Relaxed point defects in SnPK (P63mc)

Each is one defect in a periodic cell, named by the atoms that it adds and removes. Nearby atoms may have rearranged, and its site needn't be the most stable one. Unless it was free, the lattice is the bulk crystal's, which may come from another functional.

Sn in place of one P atom (K40P39Sn41, charge -1), relaxed in r2SCAN:
120
Lattice="8.0199 -13.8909 0 -10.0249 -3.4727 -12.7523 10.0249 -3.4727 -12.7523" pbc="T T T"
Sn 4.014 -13.857 -25.474
K 4.032 -16.22 -21.99
K 2.002 -12.742 -21.975
K 6.023 -12.728 -21.968
K 4.017 -9.262 -21.967
K -0.003 -9.237 -21.992
K 5.921 -19.734 -21.939
K 10.113 -19.736 -21.935
K 8.021 -16.108 -21.928
Sn 1.994 -17.354 -19.092
Sn 6.009 -17.364 -19.105
Sn 10.032 -17.362 -19.111
Sn -0.006 -13.894 -19.103
Sn 4.017 -13.894 -19.109
Sn 8.023 -13.873 -19.097
Sn -2.002 -10.43 -19.093
Sn 2.002 -10.413 -19.111
Sn 6.017 -10.418 -19.098
Sn -4.018 -6.952 -19.097
Sn 4.018 -6.952 -19.1
Sn -0.001 -6.95 -19.1
P 8.021 -16.203 -17.854
P 2.008 -12.733 -17.865
P 4.007 -16.206 -17.84
P 12.029 -16.207 -17.84
P 6.013 -12.73 -17.837
P 10.029 -12.728 -17.836
P 0 -9.265 -17.838
P 4.009 -9.267 -17.841
P 8.022 -9.262 -17.842
P -2.011 -5.791 -17.842
P 2.01 -5.788 -17.848
P 6.015 -5.793 -17.844
K 6.016 -15.054 -15.594
K 10.017 -15.052 -15.591
K 2.022 -15.048 -15.599
K 14.01 -15.043 -15.597
K 0.017 -11.565 -15.599
K 3.988 -11.592 -15.573
K 8.023 -11.572 -15.578
K 12.049 -11.588 -15.568
K -2.01 -8.118 -15.58
K 2.005 -8.102 -15.591
K 6.01 -8.118 -15.584
K 10.02 -8.084 -15.569
K 8.013 -4.655 -15.597
K -4.017 -4.633 -15.581
K -0.001 -4.633 -15.593
K 4.015 -4.63 -15.584
Sn 0.19 -13.781 -12.812
Sn 15.846 -13.786 -12.817
Sn 10.017 -3.692 -12.817
Sn 14.036 -17.355 -12.739
Sn 4.039 -13.925 -12.739
Sn 8.018 -13.905 -12.726
Sn 11.984 -13.912 -12.737
Sn -2.008 -10.428 -12.745
Sn 2.008 -10.376 -12.73
Sn 5.998 -10.435 -12.736
Sn 10.02 -10.418 -12.745
Sn -7.987 -6.962 -12.726
Sn -4.02 -6.956 -12.717
Sn 7.979 -6.98 -12.736
Sn 0.006 -6.949 -12.732
Sn 4.013 -6.94 -12.721
Sn -6.024 -3.476 -12.747
Sn -2.002 -3.467 -12.731
Sn 1.997 -3.47 -12.725
P 2.068 -15.058 -11.488
P 6.044 -15.057 -11.458
P 9.991 -15.058 -11.454
Sn -2.008 -15.048 -11.496
P 13.964 -15.042 -11.487
P 4 -11.599 -11.489
P 8.017 -11.581 -11.482
P 12.026 -11.58 -11.488
P -4.037 -11.53 -11.484
P 0.034 -11.518 -11.485
P -1.997 -8.109 -11.485
P 2.02 -8.065 -11.459
P 5.987 -8.145 -11.46
P 10.024 -8.105 -11.486
P -7.994 -4.682 -11.487
P 7.982 -4.695 -11.487
P -4.008 -4.628 -11.486
P -0.003 -4.638 -11.478
P 4.016 -4.619 -11.481
P -6.006 -8.1 -11.435
K 4.03 -16.21 -9.221
K 8.018 -16.221 -9.204
K 12.009 -16.206 -9.218
K 1.977 -12.757 -9.24
K 6.011 -12.732 -9.223
K 10.023 -12.731 -9.222
K 3.997 -9.29 -9.215
K 8.027 -9.266 -9.226
K 0.014 -9.242 -9.221
K -2.013 -5.796 -9.233
K 2.01 -5.77 -9.217
K 5.996 -5.815 -9.22
Sn 8.019 -13.882 -6.35
Sn 1.998 -10.423 -6.354
Sn -0.001 -6.945 -6.351
Sn 4.005 -6.942 -6.36
Sn -2.009 -3.477 -6.356
Sn 2.009 -3.477 -6.355
Sn 4.019 -13.884 -6.338
Sn 6.024 -10.422 -6.349
P 6.024 -12.729 -5.075
P 10.012 -12.728 -5.076
P 4.005 -9.26 -5.113
P 8.021 -9.273 -5.077
P 1.999 -5.791 -5.092
P 6.01 -5.793 -5.095
P -0.002 -2.321 -5.112
P 4.008 -2.316 -5.094
K 6 -8.092 -2.848
K 4.004 -4.635 -2.841
K 2.01 -1.181 -2.846
K 8.021 -11.577 -2.717
